Relaxed structures: Im-3m Li(110) on I-42d CuGaSe2(101)

12 cells of Li(110) on 3 of CuGaSe2(101), with [001] along [1-3-1]; the film is strained by +2.9% and −1.4% in the plane and −0.3% along its normal. The learned potential PET-MAD placed the film on the substrate, for up to three pairs of terminations. DFT then relaxed up to 6 Å on each side of the interface, with the rest of the substrate held and the rest of the film rigid, and the same atoms of each slab alone.

The interface (Cu30Ga30Li60Se60), relaxed in r2SCAN+rVV10:
180
Lattice="8.3915 6.1885 0 -8.3915 6.1885 0 0 0 50.4" pbc="T T F"
Se -1.78 1.667 7.688
Se -4.577 7.855 7.688
Se 1.018 7.855 7.688
Cu -0.081 0.382 8.378
Cu -2.878 6.571 8.378
Cu 2.717 6.571 8.378
Cu -0.322 2.949 8.974
Cu -3.119 9.137 8.974
Cu 2.475 9.137 8.974
Se -6.889 5.226 9.271
Se -1.294 5.226 9.271
Se 4.3 5.226 9.271
Ga -5.51 7.199 9.78
Ga 0.085 7.199 9.78
Ga 5.679 7.199 9.78
Se 1.42 2.841 10.524
Se -1.377 9.029 10.524
Se 4.217 9.029 10.524
Ga -2.793 4.752 11.121
Ga 2.802 4.752 11.121
Ga 0.004 10.941 11.121
Se -4.199 6.607 11.759
Se 1.395 6.607 11.759
Se 6.989 6.607 11.759
Cu -0.005 2.265 12.363
Cu -2.803 8.454 12.363
Cu 2.792 8.454 12.363
Se -1.377 4.126 12.986
Se 4.217 4.126 12.986
Se 1.42 10.314 12.986
Cu -5.594 5.989 13.61
Cu 0 5.989 13.61
Cu 5.594 5.989 13.61
Se 1.399 1.654 14.215
Se -1.399 7.842 14.215
Se 4.196 7.842 14.215
Ga -2.797 3.527 14.858
Ga 2.797 3.527 14.858
Ga 0 9.715 14.858
Se -4.217 5.39 15.482
Se 1.377 5.39 15.482
Se 6.971 5.39 15.482
Ga 0 1.065 16.105
Ga -2.797 7.253 16.105
Ga 2.797 7.253 16.105
Se -1.399 2.938 16.748
Se -4.196 9.126 16.748
Se 1.399 9.126 16.748
Cu -5.594 4.791 17.353
Cu 0 4.791 17.353
Cu 5.594 4.791 17.353
Se -6.971 6.654 17.977
Se -1.377 6.654 17.977
Se 4.217 6.654 17.977
Cu -2.797 2.329 18.601
Cu 2.797 2.329 18.601
Cu 0 8.518 18.601
Se -4.196 4.183 19.205
Se 1.399 4.183 19.205
Se -1.399 10.371 19.205
Ga -2.797 6.055 19.848
Ga 2.797 6.055 19.848
Ga 0 12.244 19.848
Se -1.42 1.73 20.472
Se -4.217 7.919 20.472
Se 1.377 7.919 20.472
Ga 0 3.593 21.096
Ga -2.797 9.782 21.096
Ga 2.797 9.782 21.096
Se -6.993 5.466 21.739
Se -1.399 5.466 21.739
Se 4.196 5.466 21.739
Cu -5.594 7.32 22.343
Cu 0 7.32 22.343
Cu 5.594 7.32 22.343
Se 1.42 2.994 22.967
Se -1.377 9.183 22.967
Se 4.217 9.183 22.967
Cu -2.797 4.858 23.591
Cu 2.797 4.858 23.591
Cu 0 11.046 23.591
Se -4.196 6.711 24.195
Se 1.399 6.711 24.195
Se 6.993 6.711 24.195
Ga 0 2.396 24.838
Ga -2.797 8.584 24.838
Ga 2.797 8.584 24.838
Se -1.42 4.259 25.462
Se 4.174 4.259 25.462
Se 1.377 10.447 25.462
Ga -5.594 6.122 26.086
Ga 0 6.122 26.086
Ga 5.594 6.122 26.086
Se 1.374 1.78 26.744
Se -1.425 7.96 26.741
Se 4.137 7.953 26.755
Cu -2.923 3.67 27.232
Cu -0.137 9.882 27.202
Cu 2.746 3.651 27.279
Se 1.444 5.541 27.94
Se 7 5.539 27.985
Se -4.129 5.592 27.958
Cu 0.013 1.201 28.649
Cu -2.696 7.409 28.726
Cu 2.734 7.447 28.734
Se -1.48 3.03 29.026
Se 1.338 9.368 29.021
Se -4.227 9.208 29.092
Ga -0.089 4.847 29.67
Ga -5.609 4.933 29.744
Ga 5.545 4.843 29.818
Se -6.988 6.778 30.548
Se -1.167 6.833 30.526
Se 4.258 6.807 30.496
Ga 1.176 7.996 31.015
Ga -2.39 2.373 31.213
Ga -5.144 8.488 31.26
Se 1.328 4.142 31.532
Se -4.309 4.354 31.727
Se -1.758 10.402 31.892
Li -2.925 6.381 32.26
Li 2.641 6.181 32.402
Li 0.353 11.433 32.393
Li -0.09 2.17 32.686
Li 5.536 6.277 32.876
Li -0.354 5.3 33.007
Li -5.583 6.465 32.985
Li -0.558 8.42 32.993
Li 2.51 9.16 33.138
Li -3.41 9.167 33.224
Li -2.861 3.225 33.578
Li 2.308 3.46 33.659
Li -1.709 10.503 35.316
Li -4.595 5.029 35.541
Li -7.364 6.351 35.464
Li 1.064 6.383 35.503
Li -1.861 7.297 35.458
Li -1.713 1.298 35.613
Li 3.834 5.137 35.609
Li 1.014 9.438 35.648
Li -4.649 8.146 35.712
Li 3.827 8.056 35.683
Li -1.705 4.44 35.793
Li 0.836 3.162 35.853
Li -0.412 2.163 38.118
Li -3.209 3.194 38.118
Li 2.385 4.226 38.118
Li -0.412 5.257 38.118
Li -3.209 6.288 38.118
Li 5.182 6.288 38.118
Li -6.006 7.32 38.118
Li 2.385 7.32 38.118
Li -0.412 8.351 38.118
Li -3.209 9.383 38.118
Li 2.385 10.414 38.118
Li -0.412 11.445 38.118
Li 0.994 3.187 40.529
Li -1.803 4.218 40.529
Li -4.6 5.249 40.529
Li 3.792 5.249 40.529
Li -7.397 6.281 40.529
Li 0.994 6.281 40.529
Li -1.803 7.312 40.529
Li 6.589 7.312 40.529
Li -4.6 8.344 40.529
Li 3.792 8.344 40.529
Li 0.994 9.375 40.529
Li -1.803 10.406 40.529
Li -0.41 2.159 42.887
Li -3.207 3.191 42.887
Li 2.387 4.222 42.887
Li -0.41 5.253 42.887
Li -3.207 6.285 42.887
Li 5.184 6.285 42.887
Li -6.004 7.316 42.887
Li 2.387 7.316 42.887
Li -0.41 8.348 42.887
Li -3.207 9.379 42.887
Li 2.387 10.411 42.887
Li -0.41 11.442 42.887

The strained slab of Im-3m Li(110) alone (Li60), relaxed in r2SCAN+rVV10:
60
Lattice="8.3915 6.1885 0 -8.3915 6.1885 0 0 0 23.04" pbc="T T F"
Li -0.426 2.18 6.754
Li -3.223 3.211 6.754
Li 2.372 4.243 6.754
Li -0.426 5.274 6.754
Li -3.223 6.305 6.754
Li 5.169 6.306 6.754
Li -6.02 7.337 6.754
Li 2.372 7.337 6.754
Li -0.426 8.368 6.754
Li -3.223 9.4 6.754
Li 2.372 10.431 6.754
Li -0.426 11.463 6.754
Li 0.977 3.209 9.111
Li -1.82 4.24 9.111
Li -4.617 5.272 9.111
Li 3.775 5.272 9.111
Li -7.414 6.303 9.111
Li 0.977 6.303 9.111
Li -1.82 7.334 9.111
Li 6.572 7.334 9.111
Li -4.617 8.366 9.111
Li 3.775 8.366 9.111
Li 0.977 9.397 9.111
Li -1.82 10.429 9.111
Li -0.426 2.182 11.517
Li -3.224 3.213 11.517
Li 2.371 4.245 11.517
Li -0.426 5.276 11.517
Li -3.224 6.308 11.517
Li 5.168 6.308 11.517
Li -6.021 7.339 11.517
Li 2.371 7.339 11.517
Li -0.427 8.371 11.517
Li -3.224 9.402 11.517
Li 2.371 10.433 11.517
Li -0.426 11.465 11.517
Li 0.98 3.206 13.928
Li -1.817 4.237 13.928
Li -4.614 5.269 13.928
Li 3.777 5.269 13.928
Li -7.412 6.3 13.928
Li 0.98 6.3 13.928
Li -1.817 7.331 13.928
Li 6.574 7.331 13.928
Li -4.614 8.363 13.928
Li 3.777 8.363 13.928
Li 0.98 9.394 13.928
Li -1.817 10.426 13.928
Li -0.424 2.179 16.286
Li -3.222 3.21 16.286
Li 2.373 4.241 16.286
Li -0.425 5.273 16.286
Li -3.222 6.304 16.286
Li 5.17 6.304 16.286
Li -6.019 7.336 16.286
Li 2.373 7.336 16.286
Li -0.424 8.367 16.286
Li -3.222 9.398 16.286
Li 2.373 10.43 16.286
Li -0.424 11.461 16.286
